Relaxed point defects in Ba11Sb10 (Immm)

Each is one defect in a periodic cell, named by the atoms that it adds and removes. Nearby atoms may have rearranged, and its site needn't be the most stable one. Unless it was free, the lattice is the bulk crystal's, which may come from another functional.

One Ba vacancy (Ba43Sb40), relaxed in r2SCAN+rVV10:
83
Lattice="-12.705 0 0 -25.4101 -13.2208 0 -25.4101 0 19.6215" pbc="T T T"
Ba -27.621 -11.062 0.01
Ba -23.199 -11.062 0.01
Sb -20.437 -8.326 0.014
Sb -17.678 -8.326 0.014
Sb -20.437 -4.895 0.014
Sb -17.678 -4.895 0.014
Ba -14.916 -2.159 0.01
Ba -10.494 -2.159 0.01
Ba -27.578 -6.61 1.962
Ba -23.243 -6.61 1.962
Sb -12.705 0 2.117
Ba -31.763 -10.941 2.183
Ba -19.058 -2.28 2.183
Ba -19.058 -6.61 2.975
Sb -34.452 -9.363 3.61
Sb -29.073 -9.363 3.61
Sb -21.747 -3.858 3.61
Sb -16.368 -3.858 3.61
Ba -25.41 -9.92 3.73
Ba -12.705 -3.3 3.73
Ba -15.746 0 3.994
Ba -9.664 0 3.994
Sb -25.41 -6.61 4.779
Sb -19.058 0 4.98
Ba -28.561 -6.61 6.003
Ba -22.259 -6.61 6.003
Ba -31.763 -9.939 6.123
Ba -19.058 -3.282 6.123
Sb -35.293 -10.304 6.207
Sb -28.232 -10.304 6.207
Sb -22.588 -2.917 6.207
Sb -15.527 -2.917 6.207
Sb -31.763 -6.61 7.594
Ba -38.115 -9.127 7.661
Ba -25.41 -4.094 7.661
Ba -21.424 0 7.803
Ba -16.691 0 7.803
Ba -42.215 -8.847 9.743
Ba -34.015 -8.847 9.743
Sb -36.67 -6.61 9.724
Sb -26.856 -6.61 9.724
Ba -29.51 -4.374 9.743
Ba -21.31 -4.374 9.743
Sb -44.468 -11.324 9.776
Sb -19.058 -1.897 9.776
Sb -39.488 -11.538 9.961
Sb -36.742 -11.538 9.961
Sb -26.783 -1.683 9.961
Sb -24.037 -1.683 9.961
Ba -21.292 0 11.78
Ba -16.823 0 11.78
Ba -38.115 -8.887 11.997
Sb -31.763 -6.61 11.991
Ba -25.41 -4.334 11.997
Ba -25.41 0 12.892
Sb -48.11 -10.421 13.428
Sb -40.826 -10.421 13.428
Sb -35.405 -2.8 13.428
Sb -28.121 -2.8 13.428
Ba -44.468 -9.938 13.452
Ba -31.763 -3.283 13.452
Ba -41.311 -6.61 13.638
Ba -34.919 -6.61 13.638
Sb -19.058 0 14.589
Sb -38.115 -6.61 14.827
Ba -28.604 0 15.795
Ba -22.216 0 15.795
Ba -50.82 -9.878 15.971
Sb -47.179 -9.378 15.992
Sb -41.757 -9.378 15.992
Sb -34.474 -3.843 15.992
Sb -29.052 -3.843 15.992
Ba -38.115 -3.343 15.971
Ba -44.468 -6.61 16.682
Sb -25.41 0 17.308
Ba -44.468 -10.864 17.434
Ba -31.763 -2.357 17.434
Ba -40.314 -6.61 17.684
Ba -35.916 -6.61 17.684
Sb -50.82 -8.623 19.61
Sb -38.115 -4.598 19.61
Sb -33.21 0 19.558
Sb -30.315 0 19.558

One Sb vacancy (Ba44Sb39), relaxed in r2SCAN+rVV10:
83
Lattice="-12.705 0 0 -25.4101 -13.2208 0 -25.4101 0 19.6215" pbc="T T T"
Sb -33.212 -13.16 0
Ba -23.401 -11.286 0
Ba -27.723 -10.861 0
Sb -25.317 -8.631 0
Sb -17.684 -8.223 0
Sb -17.798 -5.369 0
Sb -20.615 -5.044 0
Sb -12.749 -4.582 0
Ba -10.38 -2.297 0
Ba -14.761 -1.998 0
Sb -4.891 -0.026 0
Ba -27.596 -6.634 1.941
Ba -23.297 -6.574 1.981
Ba -19.075 -2.438 2.098
Ba -31.732 -10.878 2.177
Sb -12.71 -0.002 2.261
Ba -19.081 -6.623 3.046
Sb -29.02 -9.416 3.633
Sb -34.429 -9.332 3.587
Sb -21.795 -3.79 3.633
Sb -16.369 -3.849 3.634
Ba -25.389 -9.891 3.685
Ba -12.73 -3.319 3.691
Ba -15.877 -0.012 3.863
Ba -9.528 -0.015 3.862
Sb -25.415 -6.603 4.793
Sb -44.465 -13.216 4.972
Ba -28.579 -6.614 5.986
Ba -22.24 -6.572 5.991
Sb -35.345 -10.376 6.156
Sb -28.104 -10.437 6.194
Ba -31.727 -9.957 6.181
Ba -19.071 -3.244 6.169
Sb -22.702 -2.769 6.2
Sb -15.453 -2.811 6.186
Ba -38.112 -13.218 7.021
Sb -31.759 -6.6 7.537
Ba -38.092 -8.913 7.642
Ba -25.419 -4.274 7.655
Ba -46.682 -13.199 7.898
Ba -16.821 -0.001 7.903
Sb -39.475 -11.33 9.811
Sb -36.64 -11.31 9.811
Sb -44.455 -11.201 9.811
Ba -42.187 -8.804 9.811
Ba -33.955 -8.737 9.811
Sb -36.648 -6.593 9.811
Sb -26.859 -6.603 9.811
Ba -29.532 -4.432 9.811
Ba -21.316 -4.389 9.811
Sb -19.055 -1.991 9.811
Sb -26.829 -1.853 9.811
Sb -23.996 -1.845 9.811
Ba -46.682 -13.199 11.723
Ba -16.821 -0.001 11.718
Ba -38.092 -8.913 11.979
Ba -25.419 -4.274 11.966
Sb -31.759 -6.6 12.085
Ba -50.817 -13.218 12.6
Sb -40.809 -10.437 13.428
Ba -44.432 -9.957 13.441
Sb -28.158 -2.811 13.435
Sb -22.702 -2.769 13.421
Sb -48.05 -10.376 13.466
Ba -31.776 -3.244 13.453
Ba -41.284 -6.614 13.636
Ba -34.945 -6.572 13.631
Sb -44.465 -13.216 14.649
Sb -38.12 -6.603 14.829
Ba -28.582 -0.012 15.758
Ba -22.233 -0.015 15.76
Ba -50.8 -9.891 15.937
Ba -38.14 -3.319 15.93
Sb -41.725 -9.416 15.988
Sb -47.134 -9.332 16.034
Sb -34.5 -3.79 15.988
Sb -29.074 -3.849 15.987
Ba -44.491 -6.623 16.575
Ba -44.437 -10.878 17.444
Sb -25.415 -0.002 17.36
Ba -31.78 -2.438 17.524
Ba -36.002 -6.574 17.641
Ba -40.301 -6.634 17.68
